Relaxed structures: amorphous Ge25Te45Se30

A learned potential made each cell by melting and quenching, and DFT then relaxed it at 0 K.

A cell of the glass, with its volume free (25 Ge, 30 Se and 45 Te atoms), relaxed in r2SCAN+rVV10:
100
Lattice="14.9229 0 0 0 14.9229 0 0 0 14.9229" pbc="T T T"
Te 10.516 6.194 0.087
Te 4.92 9.814 0.488
Ge 4.292 7.331 0.591
Te 4.739 13.497 0.617
Te 11.683 14.545 0.996
Te 8.536 11.939 1.127
Te 2.936 2.405 1.249
Ge 7.515 9.324 1.2
Te 7.614 1.397 1.301
Ge 13.41 8.625 1.279
Te 0.883 13.621 1.442
Te 12.485 11.038 1.646
Se 9.547 2.996 1.717
Se 7.445 5.51 1.861
Se 13.407 3.468 1.951
Se 11.828 6.982 2.151
Ge 11.617 1.907 2.303
Se 0.663 8.529 2.321
Te 3.504 6.306 2.876
Te 1.457 0.903 2.995
Ge 5.685 4.954 3.397
Se 3.505 10.419 3.562
Ge 3.892 12.914 3.608
Te 6.782 9.214 3.757
Te 5.33 2.387 3.871
Se 6.381 13.023 4.247
Ge 13.496 3.536 4.335
Ge 0.092 9.651 4.346
Se 0.284 12.046 4.533
Se 12.632 9.531 4.599
Te 11.109 13.273 4.636
Se 11.69 2.04 4.701
Te 9.329 5.944 4.811
Te 13.516 6.022 5.077
Te 9.095 8.847 5.145
Ge 7.463 1.222 5.27
Ge 13.022 11.773 5.413
Se 0.408 2.786 5.686
Te 6.723 5.787 5.678
Ge 3.294 10.436 5.899
Te 9.309 11.88 6.347
Se 3.274 12.834 6.424
Te 2.994 5.738 6.524
Te 1.268 8.879 6.528
Ge 5.661 13.146 6.466
Ge 0.461 5.007 6.628
Te 3.941 3.151 6.901
Se 6.01 0.451 7.22
Te 5.151 9.22 7.243
Te 7.768 3.141 7.346
Te 10.105 4.79 7.593
Se 11.331 8.309 7.674
Se 13.177 11.719 7.78
Te 11.75 0.517 7.997
Ge 11.072 10.688 8.006
Te 6.63 11.355 8.188
Ge 9.408 1.482 8.713
Te 14.472 5.196 9.123
Se 1.51 1.229 9.266
Te 7.67 7.669 9.452
Te 3.461 2.869 9.647
Ge 10.211 8.214 9.807
Te 12.932 2.024 9.982
Te 8.139 14.514 10.022
Se 4.454 13.87 10.077
Te 1.276 6.982 10.217
Se 0.579 12.748 10.165
Te 10.204 3.519 10.311
Se 10.409 10.587 10.297
Te 14.449 9.156 10.458
Se 4.666 5.878 10.661
Se 3.502 10.129 10.65
Ge 2.214 14.401 10.651
Se 7.68 3.675 11.206
Se 11.569 6.732 11.155
Te 10.527 13.645 11.212
Ge 6.999 5.925 11.259
Ge 1.323 10.793 11.332
Ge 4.502 12.072 11.628
Te 6.95 11.509 12.186
Te 11.711 0.9 12.344
Se 1.922 3.534 12.294
Te 13.398 4.313 12.519
Ge 3.607 5.163 12.72
Se 2.221 0.037 12.969
Ge 11.606 7.98 13.216
Se 7.517 7.091 13.286
Te 7.756 0.577 13.563
Ge 3.16 12.845 13.578
Se 2.673 7.073 13.786
Te 10.014 10.002 13.822
Te 12.24 11.662 13.881
Se 5.219 3.929 13.972
Se 11.342 3.95 13.973
Se 13.887 8.028 13.963
Te 1.351 11.025 13.952
Ge 7.054 13.083 14.28
Te 14.087 14.729 14.522
Te 0.831 3.603 14.631
Ge 6.148 5.918 14.859

A cell of the glass, with its volume free (25 Ge, 30 Se and 45 Te atoms), relaxed in r2SCAN+rVV10:
100
Lattice="15.0166 0 0 0 15.0166 0 0 0 15.0166" pbc="T T T"
Ge 12.216 1.361 0.261
Te 6.955 2.925 0.328
Ge 10.473 9.691 0.311
Te 13.547 14.103 0.295
Se 9.85 1.123 0.424
Te 6.489 13.774 0.415
Ge 1.795 6.41 0.55
Te 4.36 6.014 0.571
Se 6.554 11.16 0.654
Se 9.786 11.932 0.843
Ge 8.799 4.476 1.395
Ge 11.809 12.863 1.813
Se 7.496 6.451 1.944
Se 12.916 2.874 1.996
Ge 1.593 13.468 2.023
Se 11.181 8.232 2.099
Te 3.785 12.032 2.829
Se 1.356 6.524 2.881
Te 13.069 10.869 2.904
Ge 3.717 6.189 3.087
Ge 9.093 7.741 3.141
Te 1.832 0.883 3.161
Se 7.827 9.744 3.344
Se 9.644 3.829 3.481
Te 10.817 14.59 3.544
Te 5.894 0.082 3.777
Ge 12.673 1.378 3.856
Te 0.235 12.13 4.038
Te 7.542 12.942 4.025
Te 7.127 3.987 4.178
Te 4.884 8.134 4.38
Se 3.951 4.198 4.489
Ge 14.89 0.825 4.817
Te 13.241 5.932 5.064
Se 9.574 7.388 5.471
Ge 8.696 9.613 5.562
Te 3.6 12.016 5.581
Te 7.046 1.712 5.721
Se 10.354 11.286 5.746
Se 11.58 2.334 5.802
Ge 6.18 12.22 6.15
Te 2.853 7.689 6.18
Se 13.981 9.67 6.276
Te 14.496 13.716 6.266
Se 0.367 2.642 6.368
Ge 13.281 3.807 6.544
Ge 3.984 5.38 6.597
Te 3.922 0.465 6.918
Ge 13.499 7.505 7.093
Se 6.878 10.072 7.052
Ge 11.908 10.345 7.301
Te 6.449 5.856 7.395
Te 6.575 14.029 8.136
Se 2.828 4.287 8.347
Se 0.431 6.879 8.348
Te 11.346 8.076 8.476
Ge 4.271 2.419 8.728
Se 12.157 12.25 8.654
Se 12.505 4.401 8.769
Te 2.512 13.939 8.782
Te 14.829 0.593 8.859
Te 6.729 3.505 8.897
Se 4.29 11.841 9.003
Te 2.774 9.801 9.13
Te 11.287 0.827 9.44
Te 8.492 12.414 9.5
Ge 14.323 5.494 9.944
Te 14.213 11.378 9.985
Te 6.536 6.131 10.606
Te 7.389 8.886 10.574
Te 0.627 3.389 10.667
Ge 9.53 14.443 10.778
Te 3.438 1.352 10.993
Te 14.838 14.009 11.219
Se 10.367 6.13 11.427
Te 7.583 0.966 11.648
Te 10.993 10.295 11.583
Ge 12.435 0.247 11.69
Te 1.846 10.425 11.716
Se 2.855 6.732 11.883
Te 13.598 7.109 11.896
Te 6.255 11.181 11.943
Ge 9.453 8.302 12.107
Se 4.151 3.352 12.509
Ge 2.087 4.561 12.488
Ge 0.974 8.058 12.463
Se 10.853 13.762 12.651
Te 12.87 2.485 13.034
Ge 9.253 4.774 13.054
Se 7 5.606 13.112
Te 5.154 14.15 13.092
Te 1.044 0.743 13.546
Ge 8.834 2.3 13.576
Te 12.567 9.871 13.789
Te 4.761 10.312 14.121
Te 2.542 13.523 14.164
Se 8.662 8.51 14.325
Se 0.757 4.569 14.487
Se 0.983 8.516 14.817
Se 10.557 5.18 14.995

A cell of the glass, with its volume free (25 Ge, 30 Se and 45 Te atoms), relaxed in r2SCAN+rVV10:
100
Lattice="15.0377 0 0 0 15.0377 0 0 0 15.0377" pbc="T T T"
Ge 14.897 12.333 0.211
Te 10.103 5.466 0.306
Se 4.525 6.014 0.339
Te 3.661 12.255 0.329
Se 10.458 2.452 0.406
Se 13.556 7.845 0.417
Te 1.697 14.202 0.461
Se 11.448 11.166 0.828
Te 7.082 11.325 1.017
Te 4.988 0.648 1.401
Se 1.826 8.136 1.527
Te 13.478 0.577 1.669
Te 6.365 2.906 2.409
Te 4.207 4.585 2.437
Te 6.952 7.752 2.412
Ge 14.741 8.887 2.364
Te 0.351 2.308 2.645
Te 14.782 11.449 2.667
Ge 8.684 9.794 2.819
Te 10.515 5.447 3.041
Te 4.933 11.801 2.995
Se 8.161 14.455 3.116
Te 14.364 4.777 3.438
Ge 5.813 14.298 3.426
Te 7.926 5.736 4.037
Te 11.464 8.87 4.011
Se 11.169 12.881 4.042
Te 1.251 14.479 4.299
Te 2.285 6.948 4.473
Te 14.053 7.907 4.682
Ge 8.977 13.114 4.921
Te 4.569 8.324 5.127
Te 7.575 10.914 5.064
Ge 11.922 11.069 5.398
Te 2.812 2.781 5.453
Te 2.944 12.62 5.466
Se 8.894 2.819 5.625
Te 5.232 14.651 5.938
Ge 13.745 4.237 5.969
Ge 0.9 1.176 6.267
Se 13.633 1.871 6.253
Te 14.35 11.547 6.271
Ge 2.313 5.132 6.373
Ge 7.582 0.938 6.528
Te 11.616 5.553 6.779
Se 9.122 14.18 7.022
Se 0.229 5.349 7.473
Se 10.826 10.952 7.543
Ge 9.719 3.911 7.567
Ge 4.224 7.941 7.652
Se 4.1 5.529 7.871
Se 1.51 0.404 8.43
Se 6.504 10.796 8.411
Ge 13.061 10.876 8.402
Se 6.446 8.456 8.479
Se 6.808 1.671 8.707
Te 1.972 8.532 8.786
Te 7.764 5.13 8.852
Te 12.532 14.584 8.855
Se 10.736 2.315 8.998
Se 13.702 8.722 9.167
Se 10.061 8.081 9.551
Te 2.44 11.087 9.624
Ge 14.568 0.892 9.731
Te 4.968 13.709 9.825
Ge 8.749 1.515 10.035
Se 13.969 3.171 9.998
Te 13.326 12.481 10.417
Te 1.385 3.783 10.577
Ge 5.888 11.404 10.646
Se 9.3 14.326 10.586
Ge 9.071 6.32 10.78
Ge 12.017 8.394 10.812
Te 5.179 6.573 10.918
Te 4.564 4.031 11.775
Se 10.67 4.878 11.864
Te 12.839 6.272 12.031
Te 3.895 10.448 11.993
Te 0.379 0.103 12.118
Se 8.287 2.686 12.094
Se 7.763 11.503 12.135
Se 11.945 10.287 12.278
Ge 7.727 13.854 12.319
Te 5.344 14.848 12.28
Se 11.874 0.836 12.545
Te 7.323 7.216 12.531
Te 1.33 6.529 12.659
Ge 0.782 2.59 12.852
Te 0.651 10.683 13.351
Ge 9.732 1.344 13.46
Ge 3.162 4.89 13.779
Se 14.003 3.754 13.995
Ge 0.781 8.345 14.446
Ge 11.728 9.282 14.429
Se 8.68 14.477 14.4
Se 2.488 2.708 14.523
Te 12.443 13.053 14.5
Ge 12.647 1.887 14.571
Te 5.47 9.509 14.765
Te 9.478 8.169 15.009

A cell of the glass, with its volume free (25 Ge, 30 Se and 45 Te atoms), relaxed in r2SCAN+rVV10:
100
Lattice="14.9468 0 0 0 14.9468 0 0 0 14.9468" pbc="T T T"
Se 13.752 7.087 0.228
Ge 1.513 2.114 0.315
Se 12.606 3.65 0.485
Se 5.328 10.922 0.477
Te 13.972 11.029 0.736
Te 10.712 8.457 0.856
Se 12.136 14.8 0.946
Te 8.165 9.501 0.975
Te 7.842 14.065 0.962
Te 3.956 1.592 1.104
Ge 14.515 4.975 1.058
Ge 9.285 11.869 1.071
Se 1.993 8.282 1.484
Ge 14.607 8.716 1.767
Ge 13.047 1.826 1.949
Te 2.183 13.676 1.872
Te 7.135 2.669 2.102
Se 3.994 5.283 2.236
Se 0.433 1.555 2.369
Te 4.432 12.286 2.461
Te 7.986 6.458 2.688
Ge 0.269 12.113 2.767
Se 10.688 11.678 2.969
Ge 11.801 13.768 3.075
Te 9.177 4.065 3.345
Se 14.907 5.11 3.379
Te 5.27 8.894 3.637
Ge 5.613 6.297 3.683
Ge 2.695 8.666 3.717
Ge 2.305 5.072 3.881
Te 11.762 6.638 4.018
Te 6.241 1.265 4.255
Te 13.758 8.655 4.259
Se 13.822 13.397 4.285
Te 10.237 0.425 4.376
Te 12.304 2.24 4.432
Te 1.313 10.655 4.735
Se 2.525 2.969 4.951
Te 7.46 12.159 5.118
Se 2.303 6.947 5.356
Ge 4.838 3.053 5.533
Se 9.536 8.817 5.596
Se 5.706 5.231 5.812
Te 4.889 12.557 6.087
Te 12.332 6.277 6.714
Ge 8.065 10.252 6.789
Te 12.926 10.683 7.018
Ge 11.284 8.635 7.252
Te 5.97 8.694 7.38
Se 14.822 1.993 7.493
Se 11.996 14.287 7.537
Se 8.453 0.909 7.619
Te 1.034 13.362 7.608
Te 4.893 2.152 7.953
Te 8.639 5.021 8.009
Te 2.261 9.533 8.142
Te 1.859 5.173 8.19
Ge 14.086 14.911 8.481
Ge 7.327 2.785 8.605
Ge 10.586 0.892 8.731
Se 11.674 2.92 8.733
Te 5.196 12.766 8.776
Te 9.101 11.314 8.882
Ge 4.596 10.244 9.132
Ge 1.065 3.06 9.262
Ge 0.812 11.403 9.297
Ge 7.255 7.085 9.409
Se 13.412 10.921 9.528
Te 10.193 8.806 9.617
Se 5.197 5.69 9.747
Se 11.705 6.152 9.827
Ge 10.146 4.192 10.264
Se 2.493 1.43 10.371
Se 13.848 14.665 10.84
Te 2.329 6.555 10.86
Se 7.256 2.602 11.013
Te 14.871 7.894 10.958
Te 9.938 14.784 11.033
Se 14.646 3.493 11.195
Se 5.398 9.603 11.278
Te 2.089 12.207 11.441
Ge 0.494 1.32 11.626
Ge 6.446 4.825 11.551
Se 8.274 6.377 11.873
Te 12.74 6.514 12.168
Ge 3.598 8.423 12.496
Te 8.044 11.44 12.462
Te 11.46 1.49 12.587
Se 4.78 13.851 13.017
Te 11.445 9.148 13.186
Te 2.005 10.374 13.442
Te 10.514 12.061 13.647
Te 5.255 1.307 13.662
Te 4.988 4.836 13.709
Se 0.61 0.465 13.816
Te 9.464 5.19 13.953
Te 9.326 2.489 14.064
Ge 6.477 12.655 14.209
Te 5.335 7.474 14.316
Se 1.409 4.415 14.635

A cell of the glass, with its volume free (25 Ge, 30 Se and 45 Te atoms), relaxed in r2SCAN+rVV10:
100
Lattice="14.9159 0 0 0 14.9159 0 0 0 14.9159" pbc="T T T"
Te 11.029 7.863 0.27
Se 13.355 4.811 0.509
Te 12.826 0.525 0.739
Te 4.903 2.135 0.809
Te 0.117 11.96 0.817
Ge 11.889 2.93 1.083
Se 2.107 5.881 1.128
Te 6.159 7.209 1.178
Te 12.309 11.802 1.499
Se 1.089 2.201 1.769
Ge 0.375 4.435 1.846
Se 9.359 11.975 2.086
Te 8.262 5.803 2.299
Te 6.193 13.464 2.345
Se 14.52 8.37 2.389
Ge 4.366 0.373 2.621
Te 6.465 9.648 2.574
Ge 0.585 10.505 2.853
Te 3.171 10.216 3.004
Se 2.226 14.219 2.953
Te 6.924 3.648 3.336
Te 11.209 3.827 3.434
Te 9.085 9.571 3.428
Se 9.113 0.444 3.607
Ge 12.781 12.808 3.896
Te 4.347 6.204 4.11
Te 13.255 0.468 4.238
Ge 9.256 13.048 4.216
Te 0.234 4.814 4.423
Ge 14.596 7.379 4.536
Se 4.629 1.37 4.743
Ge 10.914 1.559 4.697
Se 14.727 11.715 4.788
Ge 3.287 8.426 4.897
Se 7.119 12.383 5.227
Ge 2.783 14.806 5.203
Te 12.32 8.233 5.456
Se 11.086 12.314 5.516
Te 7.904 7.805 5.563
Ge 7.116 4.196 5.918
Se 1.254 8.263 6.139
Te 9.373 5.512 6.322
Se 3.438 12.852 6.272
Se 4.877 9.519 6.372
Se 1.582 1.491 6.521
Te 4.817 5.218 6.716
Te 12.902 4.328 7.037
Te 7.499 1.935 7.115
Te 10.354 2.531 7.13
Ge 7.711 11.743 7.461
Te 8.784 9.35 7.842
Se 14.135 13.589 7.775
Se 8.781 13.839 7.911
Ge 4.673 14.21 7.88
Te 13.191 8.617 8.036
Ge 0.699 0.403 8.441
Te 0.981 4.275 8.499
Ge 4.043 10.045 8.497
Se 1.705 10.586 8.621
Te 5.167 3.249 9.145
Te 5.649 12.029 9.227
Se 11.34 11.529 9.349
Te 12.08 4.68 9.641
Te 11.302 7.359 9.563
Ge 13.036 13.13 9.825
Ge 9.924 13.386 9.937
Te 2.729 14.423 9.928
Te 14.631 2.265 9.984
Te 3.114 5.048 10.016
Se 4.673 8.331 9.983
Se 8.011 5.955 10.247
Se 11.635 0.029 10.53
Ge 1.73 12.047 10.524
Te 0.691 7.929 10.625
Se 8.8 2.178 10.829
Ge 7.06 3.858 10.909
Te 8.927 9.781 11.343
Se 14.501 12.322 11.522
Ge 2.975 8.668 11.624
Se 8.181 13.184 11.574
Se 5.513 0.935 11.958
Ge 7.877 0.558 12.321
Te 3.101 11.138 12.532
Ge 8.037 6.311 12.622
Se 2.39 3.472 12.857
Te 14.588 6.676 12.856
Te 10.39 11.352 13.114
Te 13.749 1.409 13.232
Se 6.568 4.466 13.177
Te 10.592 5.928 13.314
Se 3.762 7.137 13.253
Te 7.316 8.673 13.412
Te 12.433 9.567 13.573
Ge 1.91 5.672 13.702
Se 2.249 14.732 13.864
Ge 4.582 0.244 14.036
Ge 1.189 1.951 14.282
Te 9.736 3.119 14.483
Te 8.784 0.462 14.72
Te 5.643 12.837 14.652

A cell of the glass, with its volume free (25 Ge, 30 Se and 45 Te atoms), relaxed in r2SCAN+rVV10:
100
Lattice="14.9027 0 0 0 14.9027 0 0 0 14.9027" pbc="T T T"
Se 0.035 0.117 0.079
Te 13.917 9.894 0.355
Se 3.156 10.32 0.374
Te 7.392 0.843 0.484
Te 5.306 4.524 0.681
Te 11.303 1.246 1.046
Ge 10.156 7.735 1.3
Te 1.913 5.88 1.383
Se 8.338 6.199 1.378
Se 12.099 6.356 1.447
Te 6.761 13.291 1.528
Te 10.31 11.792 1.768
Te 13.034 12.069 1.772
Se 6.667 9.707 1.891
Ge 13.503 8.096 2.279
Te 4.918 7.884 2.424
Te 1.993 1.622 2.959
Ge 10.372 9.494 3.039
Se 1.071 13.001 3.193
Te 8.775 2.217 3.333
Te 5.507 3.974 3.366
Te 0.661 7.169 3.514
Te 14.274 3.086 4.099
Te 2.833 3.982 4.124
Se 12.437 9.1 4.138
Te 4.893 11.905 4.501
Te 3.15 14.302 4.505
Te 7.611 0.132 4.754
Se 8.779 9.407 4.807
Se 12.167 4.479 4.86
Te 8.755 6.453 4.939
Ge 10.621 2.715 5.118
Te 4.529 8.288 5.086
Se 11.629 0.546 5.204
Te 9.037 12.134 5.178
Ge 0.014 12.757 5.289
Se 12.63 12.374 5.559
Te 5.086 1.366 5.664
Ge 13.708 1.382 6.032
Ge 6.595 6.978 6.176
Se 1.19 10.858 6.169
Te 6.628 12.172 6.595
Se 0.394 14.654 6.751
Se 9.405 3.172 7.104
Se 5.882 4.952 7.243
Te 13.898 7.297 7.396
Se 2.159 5.19 7.772
Te 7.158 8.787 7.99
Ge 4.734 0.343 8.076
Se 11.375 10.47 8.12
Ge 12.71 12.765 8.051
Te 3.813 12.822 8.247
Te 10.208 14.33 8.223
Te 13.382 2.589 8.312
Ge 10.854 1.99 8.556
Te 0.618 11.123 8.613
Ge 4.257 5.855 8.71
Ge 13.474 9.479 8.742
Te 10.687 6.449 8.777
Te 6.907 1.233 9.142
Te 2.706 1.685 9.054
Te 4.342 8.446 9.065
Ge 0.821 6.56 9.153
Te 8.282 6.856 10.132
Te 8.106 11.629 10.125
Se 9.905 3.121 10.433
Se 1.99 8.033 10.464
Ge 10.466 10.129 10.581
Se 14.258 5.144 10.667
Ge 12.365 6.752 10.745
Ge 9.918 13.355 10.665
Se 4.558 5.058 10.922
Ge 3.897 13.492 10.888
Ge 4.033 2.733 11.024
Te 0.988 13.996 11.035
Se 13.374 8.892 11.07
Se 3.906 11.121 11.525
Se 11.728 12.111 11.481
Te 6.146 1.421 11.822
Se 12.75 1.31 11.998
Ge 10.434 1.782 12.296
Se 9.114 14.714 12.44
Te 8.062 4.985 12.46
Te 0.201 11.864 12.647
Te 2.167 2.925 12.863
Se 11.789 6.096 12.94
Ge 14.066 5.49 13.225
Ge 1.635 0.386 13.269
Te 5.642 7.922 13.335
Ge 2.692 11.74 13.443
Te 6.837 12.136 13.857
Te 1.024 7.197 13.985
Ge 7.99 7.037 14.056
Se 9.658 8.736 14.07
Se 3.389 13.956 14.201
Ge 13.231 1.614 14.297
Te 9.909 3.228 14.403
Te 4.871 1.924 14.743
Se 14.296 3.717 14.79
Ge 5.53 10.113 14.753
